Relaxed structures: Fm-3m BaF2(111) on R-3 SbI3(0001)

3 cells of BaF2(111) on 1 of SbI3(0001), with [1-21] along [1-210]; the film is strained by −1.4% and −1.4% in the plane and +1.3% along its normal. The learned potential PET-MAD placed the film on the substrate, for up to three pairs of terminations. DFT then relaxed up to 6 Å on each side of the interface, with the rest of the substrate held and the rest of the film rigid, and the same atoms of each slab alone.

The interface (18 Ba, 36 F, 18 I and 6 Sb atoms), relaxed in r2SCAN+rVV10:
78
Lattice="7.4315 0 0 -3.7157 6.4359 0 0 0 53.76" pbc="T T F"
I 1.218 2.159 7.112
I -2.451 4.308 7.111
I 1.245 6.409 7.112
Sb 0.005 0.001 8.893
Sb 0.004 4.295 8.854
I -1.205 2.13 10.638
I 2.479 4.321 10.636
I -1.262 6.42 10.642
I 4.919 0.023 13.977
I 1.276 2.164 13.977
I 4.952 4.249 13.977
Sb 3.716 2.145 15.72
Sb 0 4.291 15.781
I -1.237 2.187 17.524
I 2.44 4.271 17.524
I -1.203 6.413 17.524
I 4.978 0.03 20.853
I 1.234 2.099 20.855
I 4.9 4.304 20.856
Sb 3.702 6.435 22.617
Sb 3.703 2.143 22.655
I 2.47 0.012 24.381
I 6.166 2.143 24.381
I 2.472 4.277 24.38
F 3.696 2.14 26.935
F -0.019 4.285 26.888
F 3.696 6.43 26.927
Ba 1.22 2.137 27.763
Ba 4.932 4.285 27.763
Ba 1.221 6.433 27.763
F 6.176 2.144 28.697
F 2.453 4.286 28.697
F -1.256 6.426 28.697
F 1.22 2.139 30.408
F 4.933 4.286 30.408
F 1.22 6.432 30.408
Ba 6.173 2.141 31.357
Ba 2.457 4.286 31.357
Ba -1.258 6.431 31.357
F 3.696 2.14 32.279
F -0.02 4.286 32.279
F 3.696 6.431 32.279
F 6.175 2.14 34.039
F 2.459 4.286 34.039
F -1.256 6.431 34.039
Ba 3.697 2.14 34.96
Ba -0.018 4.286 34.96
Ba 3.697 6.431 34.96
F 1.219 2.14 35.88
F 4.934 4.286 35.88
F 1.219 6.431 35.88
F 3.698 2.14 37.64
F -0.018 4.286 37.64
F 3.698 6.431 37.64
Ba 1.22 2.14 38.56
Ba 4.936 4.286 38.56
Ba 1.22 6.431 38.56
F 6.173 2.14 39.48
F 2.457 4.286 39.48
F -1.258 6.431 39.48
F 1.221 2.14 41.241
F 4.936 4.286 41.241
F 1.221 6.431 41.241
Ba 6.173 2.138 42.173
Ba 2.457 4.283 42.173
Ba -1.259 6.428 42.173
F 3.697 2.14 43.111
F -0.018 4.286 43.111
F 3.697 6.431 43.111
F 6.17 2.142 44.831
F 2.455 4.287 44.831
F -1.261 6.432 44.831
Ba 3.691 2.141 45.77
Ba -0.025 4.286 45.77
Ba 3.691 6.431 45.77
F 1.216 2.142 46.635
F 4.932 4.288 46.635
F 1.216 6.433 46.635

The strained slab of Fm-3m BaF2(111) alone (18 Ba and 36 F atoms), relaxed in r2SCAN+rVV10:
54
Lattice="7.4315 0 0 -3.7157 6.4359 0 0 0 33.6" pbc="T T F"
F 3.695 2.138 6.928
F -0.021 4.282 6.928
F 3.695 6.427 6.926
Ba 1.215 2.137 7.79
Ba 4.932 4.282 7.792
Ba 1.216 6.427 7.788
F 6.173 2.136 8.729
F 2.455 4.284 8.729
F -1.26 6.428 8.729
F 1.219 2.141 10.45
F 4.934 4.286 10.449
F 1.218 6.432 10.448
Ba 6.172 2.14 11.387
Ba 2.456 4.287 11.387
Ba -1.259 6.432 11.387
F 3.696 2.141 12.318
F -0.02 4.287 12.318
F 3.696 6.432 12.318
F 6.175 2.141 14.078
F 2.459 4.287 14.078
F -1.257 6.432 14.078
Ba 3.697 2.141 14.999
Ba -0.019 4.286 14.999
Ba 3.697 6.432 14.999
F 1.219 2.141 15.919
F 4.934 4.287 15.919
F 1.218 6.432 15.919
F 3.698 2.141 17.679
F -0.018 4.287 17.679
F 3.698 6.432 17.679
Ba 1.22 2.141 18.599
Ba 4.936 4.286 18.599
Ba 1.22 6.432 18.599
F 6.173 2.141 19.52
F 2.457 4.287 19.52
F -1.259 6.432 19.52
F 1.22 2.141 21.28
F 4.936 4.287 21.28
F 1.22 6.432 21.28
Ba 6.172 2.138 22.212
Ba 2.456 4.284 22.212
Ba -1.259 6.429 22.212
F 3.697 2.141 23.149
F -0.019 4.287 23.149
F 3.697 6.432 23.149
F 6.17 2.142 24.87
F 2.455 4.288 24.87
F -1.261 6.433 24.87
Ba 3.691 2.142 25.809
Ba -0.025 4.287 25.809
Ba 3.691 6.432 25.809
F 1.216 2.143 26.674
F 4.932 4.288 26.674
F 1.216 6.434 26.674
